Crystal record: BaSr3SiGe3 (Pmm2)

This crystal was built from Sr4SiGe3 (Pmm2; itself a constructed crystal) by replacing 25% of the Sr by Ba in an ordered pattern.

Method
r2SCAN: meta-GGA DFT (our DFT code), gave the structure
HSE06: hybrid DFT (our DFT code), relaxed for itself
PBEsol: plane-wave DFT (our DFT code), relaxed for itself
PET-OMat-S: machine-learned potential, relaxed for itself

Computing times, on virtual CPUs of a shared Intel Xeon server
Method | k-points | One run
r2SCAN (our DFT code) | 9×8×4 | 4.1 min on 2 CPUs
PBEsol (our DFT code) | 9×8×4 | 4.1 min on 1 CPU
r2SCAN+D3(BJ)-ATM (our DFT code) | 9×8×4 | 7.1 min on 1 CPU
MS-B86bl (VASP) | 9×8×4 | not given
HSE06 (our DFT code) | 7×7×3 | 2.9 min on 6 CPUs
HSE12s+SOC (our DFT code) | 7×7×3 | 9.7 min on 16 CPUs
PET-OMat-S | n/a | under 1 s on 1 CPU
One run is the wall time to compute the 8-atom cell from scratch, at fixed geometry with those k-points, plus any analysis of its bands, orbitals and charges, which differs between methods.

HSE06 tends to make a metal's bands too wide and its moments too large, so a GGA is often nearer to measurement. The density of states is a broadened average over interpolated bands, and can be 20% or more from the value at the Fermi level itself.

Structure
The crystal is orthorhombic (Pmm2). Its primitive cell in extended XYZ format, in Å:
8
Lattice="4.178 0 0 0 4.8821 0 0 0 11.6194" pbc="T T T"
Si 2.089 2.441 10.661
Ge 0 0 3.481
Ge 0 2.441 9.161
Ge 2.089 0 5.084
Ba 0 0 0.027
Sr 0 2.441 5.832
Sr 2.089 0 8.422
Sr 2.089 2.441 2.701

Properties
Property | r2SCAN | HSE06 | PBEsol | PET-OMat-S
Formation energy (eV/atom) | −0.669 | −0.600 | −0.620 | −0.576
Volume per atom (Å³) | 29.63 | 29.65 | 28.55 | 30.21
Bulk modulus (GPa) | n/a | n/a | 40 | 35
Density of states within 0.4 eV of E_F (states/eV per atom) | 0.33 | 0.28 | 0.40 | n/a
Shear modulus (GPa) | n/a | n/a | 28 | 23
Debye temperature from elasticity (K) | n/a | n/a | 261 | 239

It has no band gap in r2SCAN. It has none in HSE06 or HSE12s+SOC either.

Stability
At 0 K, r2SCAN finds no imaginary vibration at the zone centre. Its r2SCAN energy of mixing from Sr4SiGe3 and Ba4SiGe3 in the Pmm2 structure is +7 meV/atom.